Relaxed point defects in MgCuInTe3 (I-42d)

Each is one defect in a periodic cell, named by the atoms that it adds and removes. Nearby atoms may have rearranged, and its site needn't be the most stable one. Unless it was free, the lattice is the bulk crystal's, which may come from another functional.

In in place of one Mg atom (Cu36In37Mg35Te108, charge +1), relaxed in r2SCAN+rVV10:
216
Lattice="18.8147 0 0 0 18.8147 0 9.4073 9.4073 18.9027" pbc="T T T"
In 0 -0.001 0.001
Mg 9.408 3.138 0.005
Mg 3.153 3.159 0.037
Mg 0.009 6.283 0.003
Mg 6.271 6.266 -0.002
Mg 12.547 6.269 0.001
Mg 3.139 9.405 -0.001
Mg 9.406 9.406 0.001
Mg 15.676 9.406 0
Mg 6.27 12.543 0
Mg 18.809 12.526 0.001
Mg 15.664 15.649 0.035
Mg 9.407 15.673 0.004
Te 4.817 1.667 1.653
Te 11.074 1.669 1.662
Te 17.322 1.687 1.686
Te 1.469 4.61 1.664
Te 7.741 4.605 1.662
Te 14.022 4.597 1.666
Te 4.805 7.939 1.656
Te 11.078 7.939 1.657
Te 17.348 7.943 1.656
Te 1.47 10.87 1.658
Te 7.739 10.877 1.66
Te 14.013 10.875 1.659
Te 4.795 14.219 1.663
Te 11.077 14.209 1.658
Te 17.351 14.202 1.661
Te 1.497 17.126 1.682
Te 7.744 17.143 1.664
Te 14.003 17.145 1.651
Cu 6.275 3.137 3.214
Cu 12.537 3.138 3.211
Cu 18.834 3.134 3.219
In 3.142 6.283 3.203
In 9.408 6.278 3.194
In 15.679 6.285 3.192
Cu 6.27 9.407 3.21
Cu 12.542 9.407 3.21
Cu 18.813 9.406 3.21
In 3.137 12.533 3.192
In 9.409 12.541 3.194
In 15.673 12.534 3.203
Cu 6.276 15.674 3.211
Cu 12.54 15.675 3.209
Cu 18.799 15.677 3.212
In 9.408 18.815 3.198
In 15.644 18.772 3.232
In 3.169 18.857 3.232
Te 4.905 4.701 4.724
Te 11.172 4.702 4.724
Te 17.438 4.689 4.714
Te 7.639 7.846 4.724
Te 13.91 7.844 4.725
Te 20.18 7.843 4.724
Te 4.902 10.969 4.725
Te 11.173 10.968 4.724
Te 17.447 10.969 4.724
Te 7.64 14.11 4.726
Te 13.907 14.112 4.725
Te 20.188 14.123 4.716
Te 4.904 17.231 4.725
Te 11.173 17.24 4.723
Te 17.444 17.236 4.736
Te 7.641 20.385 4.726
Te 13.906 20.394 4.727
Te 20.183 20.386 4.743
Cu 6.272 6.277 6.232
Cu 12.541 6.272 6.232
Cu 18.811 6.264 6.224
Cu 6.267 12.54 6.233
Cu 12.536 12.537 6.233
Cu 18.813 12.548 6.223
Cu 6.27 18.812 6.231
Cu 12.536 18.812 6.232
Cu 18.809 18.81 6.244
In 9.406 3.139 6.266
In 15.677 3.136 6.277
In 3.142 3.153 6.279
In 3.131 9.41 6.265
In 9.405 9.408 6.264
In 15.678 9.405 6.266
In 3.132 15.678 6.277
In 9.405 15.677 6.264
In 15.669 15.662 6.277
Te 7.736 4.813 7.791
Te 14.007 4.812 7.794
Te 20.275 4.814 7.795
Te 4.803 7.735 7.787
Te 11.075 7.733 7.788
Te 17.351 7.729 7.784
Te 7.735 11.081 7.791
Te 14.009 11.08 7.789
Te 20.275 11.086 7.786
Te 4.804 14.003 7.791
Te 11.074 14.004 7.789
Te 17.351 14.001 7.792
Te 7.735 17.351 7.79
Te 14.009 17.353 7.789
Te 20.278 17.352 7.797
Te 4.804 20.276 7.788
Te 11.075 20.277 7.789
Te 17.348 20.276 7.795
Mg 9.411 6.27 9.45
Mg 6.272 9.407 9.446
Mg 12.546 9.403 9.445
Mg 18.816 9.405 9.449
Mg 9.404 12.543 9.449
Mg 12.542 15.675 9.449
Mg 6.275 21.949 9.45
Mg 15.685 6.27 9.452
Mg 21.951 6.276 9.453
Mg 15.679 12.537 9.452
Mg 21.944 12.542 9.451
Mg 6.272 15.679 9.451
Mg 18.814 15.675 9.455
Mg 9.407 18.812 9.453
Mg 15.679 18.809 9.456
Mg 21.951 18.817 9.456
Mg 12.546 21.945 9.452
Mg 18.818 21.95 9.455
Te 7.948 7.945 11.108
Te 14.222 7.946 11.109
Te 20.494 7.947 11.116
Te 10.878 10.877 11.105
Te 17.146 10.874 11.115
Te 23.418 10.875 11.107
Te 7.947 14.215 11.113
Te 14.221 14.216 11.11
Te 20.489 14.214 11.115
Te 10.879 17.147 11.112
Te 17.151 17.148 11.112
Te 23.42 17.15 11.111
Te 7.945 20.487 11.114
Te 14.22 20.484 11.112
Te 20.49 20.487 11.113
Te 10.877 23.42 11.112
Te 17.151 23.42 11.113
Te 23.419 23.421 11.109
In 12.547 12.545 12.63
In 18.815 12.546 12.641
In 25.073 12.557 12.63
In 12.548 18.816 12.642
In 18.819 18.818 12.642
In 25.087 18.819 12.643
In 12.564 25.078 12.628
In 18.822 25.09 12.641
In 25.089 25.092 12.63
Cu 9.415 9.412 12.654
Cu 15.683 9.41 12.672
Cu 21.964 9.411 12.671
Cu 9.414 15.684 12.666
Cu 15.688 15.682 12.664
Cu 21.953 15.688 12.664
Cu 9.416 21.949 12.666
Cu 15.693 21.947 12.664
Cu 21.958 21.954 12.664
Te 10.98 8.038 14.163
Te 17.25 8.039 14.18
Te 23.529 8.034 14.188
Te 7.839 10.777 14.16
Te 14.106 10.781 14.183
Te 20.385 10.775 14.174
Te 10.985 14.313 14.178
Te 17.248 14.312 14.18
Te 23.516 14.315 14.18
Te 7.842 17.048 14.175
Te 14.118 17.048 14.174
Te 20.384 17.049 14.175
Te 10.977 20.579 14.18
Te 17.251 20.581 14.181
Te 23.517 20.582 14.18
Te 7.836 23.317 14.172
Te 14.119 23.313 14.174
Te 20.387 23.318 14.174
Cu 12.548 9.388 15.682
Cu 18.818 9.41 15.689
Cu 25.087 9.429 15.684
In 15.689 12.544 15.716
In 9.363 12.578 15.677
In 21.938 12.551 15.705
Cu 12.548 15.687 15.689
Cu 18.817 15.682 15.69
Cu 25.085 15.685 15.688
In 9.406 18.813 15.711
In 15.681 18.815 15.713
In 21.947 18.815 15.714
Cu 12.55 21.946 15.685
Cu 25.088 21.947 15.688
Cu 18.819 21.952 15.69
In 9.449 25.055 15.675
In 15.69 25.078 15.704
In 21.939 25.086 15.715
Te 11.096 10.898 17.217
Te 17.355 10.875 17.245
Te 23.613 10.873 17.239
Te 13.998 14.201 17.239
Te 20.278 14.213 17.247
Te 11.08 17.148 17.241
Te 17.347 17.144 17.243
Te 23.62 17.146 17.243
Te 14.008 20.482 17.244
Te 20.281 20.484 17.246
Te 26.548 20.479 17.242
Te 11.077 23.403 17.245
Te 17.351 23.415 17.244
Te 23.63 23.426 17.236
Te 26.531 26.729 17.22
Te 14.017 26.754 17.241
Te 20.273 26.753 17.246
Te 26.549 14.223 17.253
Mg 21.936 9.412 18.899
Mg 25.059 12.558 18.87
Mg 21.955 21.951 18.901
Mg 12.569 25.064 18.865
Mg 15.696 28.213 18.9

One Cu vacancy (Cu35In36Mg36Te108, charge -1), relaxed in r2SCAN+rVV10:
215
Lattice="18.8147 0 0 0 18.8147 0 9.4073 9.4073 18.9027" pbc="T T T"
Mg 6.268 0 0.004
Mg 3.138 3.134 0.008
Mg 9.408 3.133 0.002
Mg 15.691 3.122 0.017
Mg 0.005 6.266 0.006
Mg 6.272 6.271 0.001
Mg 12.548 6.267 0.002
Mg 3.131 9.411 0.004
Mg 9.406 9.407 0.004
Mg 15.681 9.402 0.005
Mg 6.266 12.547 0.002
Mg 12.544 12.541 0.002
Mg 18.809 12.548 0.005
Mg 3.12 15.693 0.017
Mg 9.404 15.678 0.001
Mg 15.674 15.678 0.008
Mg 12.546 18.812 0.002
Mg 18.814 18.814 0.023
Te 4.806 1.667 1.655
Te 11.074 1.669 1.658
Te 17.347 1.666 1.676
Te 1.465 4.595 1.664
Te 7.743 4.604 1.66
Te 14.015 4.604 1.658
Te 4.801 7.941 1.655
Te 11.076 7.939 1.658
Te 17.346 7.936 1.661
Te 1.469 10.881 1.662
Te 7.74 10.879 1.66
Te 14.016 10.876 1.66
Te 4.8 14.214 1.656
Te 11.074 14.213 1.657
Te 17.352 14.222 1.663
Te 7.742 17.146 1.659
Te 14.009 17.149 1.656
Te 1.468 17.15 1.678
Cu 6.267 3.135 3.211
Cu 12.548 3.132 3.212
In 3.136 6.264 3.192
In 9.409 6.271 3.197
In 15.692 6.255 3.21
Cu 6.268 9.409 3.21
Cu 12.544 9.406 3.211
Cu 18.813 9.408 3.212
In 9.407 12.549 3.197
In 3.122 12.564 3.208
In 15.678 12.557 3.194
Cu 6.265 15.683 3.211
Cu 12.544 15.68 3.212
In 9.407 18.816 3.198
In 15.708 18.769 3.224
In 3.104 18.866 3.225
Cu 18.87 3.092 3.252
Cu 18.762 15.722 3.253
Te 4.902 4.703 4.728
Te 11.174 4.696 4.724
Te 17.45 4.676 4.73
Te 7.638 7.845 4.725
Te 13.914 7.839 4.723
Te 20.182 7.838 4.725
Te 4.896 10.976 4.72
Te 11.173 10.971 4.725
Te 17.444 10.977 4.725
Te 7.636 14.118 4.725
Te 13.908 14.113 4.73
Te 20.178 14.137 4.732
Te 4.883 17.242 4.716
Te 11.177 17.248 4.728
Te 7.633 20.382 4.728
Te 13.928 20.388 4.719
Te 17.488 17.31 4.799
Te 20.14 20.321 4.802
In 3.104 3.113 6.218
Cu 6.268 6.273 6.236
Cu 12.545 6.266 6.232
Cu 18.814 6.255 6.234
Cu 6.264 12.546 6.231
Cu 12.539 12.543 6.237
Cu 18.807 12.562 6.235
In 15.706 15.706 6.216
Cu 6.246 18.813 6.233
Cu 12.566 18.814 6.233
In 9.405 3.129 6.264
In 3.129 9.41 6.261
In 9.405 9.408 6.265
In 15.679 9.407 6.261
In 9.403 15.687 6.264
In 21.921 15.721 6.312
In 15.706 21.909 6.312
Te 20.221 17.399 7.727
Te 17.406 20.227 7.724
Te 7.736 4.806 7.793
Te 14.01 4.806 7.788
Te 20.286 4.799 7.795
Te 4.8 7.737 7.792
Te 11.075 7.731 7.789
Te 17.347 7.731 7.788
Te 7.736 11.083 7.791
Te 14.009 11.079 7.794
Te 20.276 11.085 7.79
Te 4.801 14.007 7.786
Te 11.073 14.01 7.792
Te 17.338 14.019 7.793
Te 14.023 17.344 7.795
Te 7.731 17.356 7.792
Te 4.789 20.285 7.79
Te 11.079 20.272 7.788
Mg 15.675 6.265 9.448
Mg 21.943 6.262 9.445
Mg 6.272 9.405 9.448
Mg 12.545 9.404 9.448
Mg 18.816 9.405 9.447
Mg 21.952 12.548 9.448
Mg 15.686 12.551 9.444
Mg 6.266 15.674 9.447
Mg 12.554 15.687 9.442
Mg 18.861 15.711 9.413
Mg 9.406 18.814 9.449
Mg 21.91 18.766 9.404
Mg 15.721 18.859 9.407
Mg 6.261 21.938 9.441
Mg 12.55 21.948 9.446
Mg 18.77 21.914 9.409
Mg 9.406 6.267 9.45
Mg 9.408 12.545 9.45
Te 7.944 7.94 11.111
Te 14.219 7.944 11.111
Te 20.488 7.942 11.112
Te 10.88 10.88 11.108
Te 17.15 10.88 11.109
Te 23.421 10.878 11.109
Te 7.947 14.217 11.111
Te 14.218 14.216 11.111
Te 20.488 14.215 11.111
Te 17.147 17.147 11.093
Te 10.88 17.151 11.109
Te 23.417 17.152 11.105
Te 7.942 20.486 11.11
Te 14.222 20.482 11.107
Te 20.485 20.481 11.089
Te 10.878 23.418 11.109
Te 17.15 23.42 11.107
Te 23.415 23.415 11.111
In 25.089 12.548 12.641
In 12.549 12.55 12.641
In 18.821 12.55 12.639
In 12.552 18.821 12.638
In 18.816 18.815 12.616
In 25.081 18.815 12.636
In 12.546 25.088 12.64
In 18.812 25.086 12.638
In 25.082 25.084 12.639
Cu 9.416 9.41 12.661
Cu 15.688 9.413 12.664
Cu 21.956 9.41 12.664
Cu 9.417 15.687 12.664
Cu 15.691 15.692 12.657
Cu 21.957 15.685 12.661
Cu 21.941 21.935 12.652
Cu 9.411 21.95 12.664
Cu 15.687 21.951 12.661
Te 10.975 8.037 14.179
Te 17.247 8.037 14.18
Te 23.517 8.037 14.179
Te 7.845 10.778 14.173
Te 14.116 10.779 14.175
Te 20.386 10.779 14.175
Te 10.975 14.31 14.18
Te 17.246 14.312 14.177
Te 23.518 14.311 14.178
Te 14.115 17.049 14.174
Te 7.841 17.052 14.173
Te 20.381 17.052 14.17
Te 10.976 20.58 14.179
Te 17.253 20.577 14.173
Te 23.513 20.58 14.175
Te 7.842 23.32 14.174
Te 14.116 23.319 14.172
Te 20.386 23.317 14.17
Cu 12.545 9.411 15.689
Cu 18.816 9.41 15.688
Cu 25.09 9.408 15.688
In 9.409 12.542 15.72
In 15.68 12.547 15.713
In 21.953 12.542 15.716
Cu 12.547 15.682 15.689
Cu 18.817 15.681 15.687
Cu 25.09 15.68 15.688
In 9.405 18.816 15.714
In 15.68 18.819 15.71
In 21.946 18.812 15.71
Cu 12.544 21.955 15.689
Cu 18.817 21.952 15.687
Cu 25.085 21.95 15.685
In 9.403 25.088 15.719
In 15.673 25.089 15.715
In 21.946 25.084 15.712
Te 11.077 10.872 17.247
Te 17.348 10.875 17.242
Te 23.625 10.875 17.243
Te 14.007 14.211 17.244
Te 20.278 14.211 17.244
Te 26.549 14.209 17.247
Te 11.077 17.147 17.243
Te 17.349 17.148 17.242
Te 23.621 17.147 17.24
Te 14.006 20.482 17.243
Te 20.278 20.482 17.245
Te 26.547 20.482 17.244
Te 11.078 23.421 17.245
Te 17.347 23.418 17.24
Te 23.619 23.417 17.241
Te 14.003 26.754 17.245
Te 20.278 26.754 17.243
Te 26.55 26.756 17.249

Mg in place of one In atom (Cu36In35Mg37Te108, charge -1), relaxed in r2SCAN+rVV10:
216
Lattice="18.8147 0 0 0 18.8147 0 9.4073 9.4073 18.9027" pbc="T T T"
Mg 0.001 -0.001 -0.001
Mg 6.271 -0.001 -0.001
Mg 12.547 0.001 -0.001
Mg 3.137 3.138 0
Mg 9.408 3.132 0.004
Mg 15.679 3.135 0.001
Mg 3.135 15.678 0
Mg 9.405 15.682 0.004
Mg 15.676 15.675 0.001
Te 4.803 1.669 1.66
Te 11.078 1.667 1.662
Te 17.347 1.668 1.659
Te 1.47 4.603 1.661
Te 7.738 4.605 1.658
Te 14.012 4.603 1.659
Te 4.804 7.941 1.658
Te 11.075 7.943 1.654
Te 17.348 7.94 1.658
Te 1.47 10.875 1.66
Te 7.742 10.874 1.655
Te 14.013 10.873 1.66
Te 4.806 14.212 1.655
Te 11.079 14.211 1.656
Te 17.347 14.211 1.66
Te 1.47 17.147 1.661
Te 7.74 17.15 1.665
Te 14.014 17.147 1.662
Cu 6.271 3.136 3.211
Cu 12.544 3.136 3.212
Cu 18.816 3.133 3.213
In 3.139 6.274 3.192
In 9.41 6.274 3.186
In 15.682 6.269 3.191
Cu 6.271 9.408 3.21
Cu 12.542 9.405 3.211
Cu 18.813 9.407 3.209
In 3.135 12.548 3.19
In 9.405 12.544 3.187
In 15.675 12.543 3.192
Cu 6.269 15.678 3.211
Cu 12.542 15.677 3.211
Cu 18.813 15.679 3.212
In 3.135 18.818 3.198
In 9.408 18.817 3.195
In 15.681 18.814 3.198
Te 4.898 4.698 4.725
Te 11.171 4.7 4.724
Te 17.442 4.698 4.724
Te 7.641 7.841 4.724
Te 13.913 7.839 4.724
Te 20.183 7.845 4.721
Te 4.899 10.972 4.722
Te 11.17 10.971 4.723
Te 17.442 10.969 4.721
Te 7.639 14.113 4.725
Te 13.912 14.115 4.727
Te 20.185 14.114 4.725
Te 4.899 17.24 4.724
Te 11.171 17.241 4.723
Te 17.443 17.24 4.73
Te 7.641 20.387 4.724
Te 13.913 20.386 4.726
Te 20.182 20.384 4.732
Cu 6.267 6.27 6.232
Cu 12.545 6.265 6.234
Cu 18.812 6.273 6.227
Cu 6.262 12.546 6.234
Cu 12.54 12.542 6.232
Cu 18.811 12.54 6.227
Cu 6.268 18.814 6.229
Cu 12.541 18.813 6.23
Cu 18.81 18.811 6.246
In 3.133 3.137 6.276
In 9.405 3.136 6.267
In 15.685 3.127 6.274
In 3.133 9.408 6.264
In 9.405 9.407 6.265
In 15.676 9.407 6.264
In 3.126 15.688 6.273
In 9.404 15.68 6.266
In 15.676 15.678 6.276
Te 7.735 4.809 7.794
Te 14.012 4.806 7.794
Te 20.273 4.816 7.787
Te 4.802 7.734 7.79
Te 11.076 7.732 7.789
Te 17.347 7.736 7.787
Te 7.734 11.082 7.791
Te 14.008 11.08 7.792
Te 20.279 11.08 7.79
Te 4.801 14.009 7.792
Te 11.075 14.006 7.791
Te 17.351 13.998 7.784
Te 7.737 17.354 7.791
Te 14.003 17.357 7.79
Te 20.28 17.351 7.804
Te 4.808 20.272 7.786
Te 11.075 20.277 7.788
Te 17.347 20.278 7.801
Mg 9.409 6.268 9.453
Mg 15.683 6.269 9.457
Mg 21.948 6.266 9.454
Mg 6.272 9.406 9.451
Mg 12.545 9.404 9.451
Mg 18.816 9.406 9.455
Mg 9.405 12.544 9.454
Mg 15.68 12.547 9.454
Mg 21.946 12.545 9.457
Mg 6.269 15.683 9.457
Mg 12.549 15.678 9.453
Mg 18.777 15.696 9.476
Mg 9.407 18.815 9.457
Mg 15.702 18.775 9.48
Mg 21.928 18.852 9.48
Mg 6.266 21.947 9.454
Mg 12.55 21.943 9.456
Mg 18.851 21.93 9.476
Te 7.95 7.946 11.107
Te 14.214 7.942 11.112
Te 20.489 7.942 11.113
Te 10.876 10.876 11.105
Te 17.151 10.882 11.112
Te 23.427 10.881 11.11
Te 7.945 14.213 11.113
Te 14.215 14.211 11.116
Te 20.489 14.216 11.105
Te 23.414 17.147 11.106
Te 10.884 17.155 11.11
Te 17.168 17.165 11.126
Te 7.942 20.484 11.114
Te 14.223 20.487 11.105
Te 20.462 20.465 11.125
Te 10.881 23.424 11.11
Te 17.149 23.421 11.104
Te 23.421 23.423 11.116
In 12.545 12.545 12.638
In 18.817 12.563 12.646
Cu 15.688 15.699 12.65
In 12.567 18.816 12.646
Mg 18.815 18.815 12.621
In 25.067 18.822 12.646
Cu 21.942 21.935 12.647
In 18.816 25.079 12.645
In 25.088 25.093 12.637
Cu 9.414 9.413 12.662
Cu 15.686 9.411 12.664
Cu 21.958 9.416 12.664
In 25.089 12.549 12.657
Cu 9.416 15.687 12.663
Cu 21.94 15.692 12.675
Cu 15.696 21.949 12.673
Cu 9.415 21.954 12.664
In 12.545 25.091 12.656
Te 20.349 17.064 14.145
Te 17.28 20.567 14.143
Te 10.969 8.044 14.182
Te 17.247 8.037 14.18
Te 23.52 8.042 14.18
Te 7.848 10.774 14.177
Te 14.112 10.777 14.175
Te 20.385 10.783 14.175
Te 10.977 14.312 14.179
Te 17.243 14.324 14.18
Te 23.516 14.315 14.177
Te 7.84 17.052 14.171
Te 14.124 17.053 14.186
Te 10.98 20.58 14.176
Te 23.505 20.579 14.189
Te 7.841 23.321 14.174
Te 14.115 23.318 14.172
Te 20.387 23.309 14.174
Cu 12.545 9.41 15.69
Cu 18.817 9.411 15.69
Cu 25.09 9.411 15.69
In 9.408 12.547 15.713
In 15.684 12.549 15.705
In 21.947 12.554 15.715
Cu 12.549 15.685 15.69
Cu 18.828 15.687 15.689
Cu 25.086 15.683 15.689
In 9.407 18.816 15.708
In 21.911 18.77 15.678
In 15.716 18.862 15.674
Cu 18.804 21.944 15.684
Cu 25.084 21.949 15.686
Cu 12.549 21.951 15.69
In 9.405 25.085 15.713
In 15.68 25.079 15.714
In 21.941 25.083 15.703
Te 11.078 10.877 17.245
Te 17.347 10.876 17.245
Te 23.622 10.878 17.242
Te 14.008 14.21 17.246
Te 26.551 14.211 17.245
Te 11.077 17.148 17.244
Te 17.341 17.151 17.235
Te 23.621 17.152 17.243
Te 14.008 20.477 17.244
Te 20.284 20.479 17.238
Te 26.55 20.483 17.245
Te 11.077 23.418 17.243
Te 23.62 23.422 17.242
Te 14.006 26.753 17.245
Te 20.28 26.757 17.248
Te 26.549 26.753 17.247
Te 20.273 14.205 17.255
Te 17.354 23.424 17.251
Mg 9.41 15.679 18.9
Mg 15.686 15.688 18.892
Mg 21.954 15.68 18.893
Mg 12.548 18.818 18.898
Mg 18.813 18.813 18.883
Mg 25.082 18.809 18.898
Mg 9.407 21.948 18.901
Mg 15.678 21.947 18.891
Mg 21.946 21.939 18.891
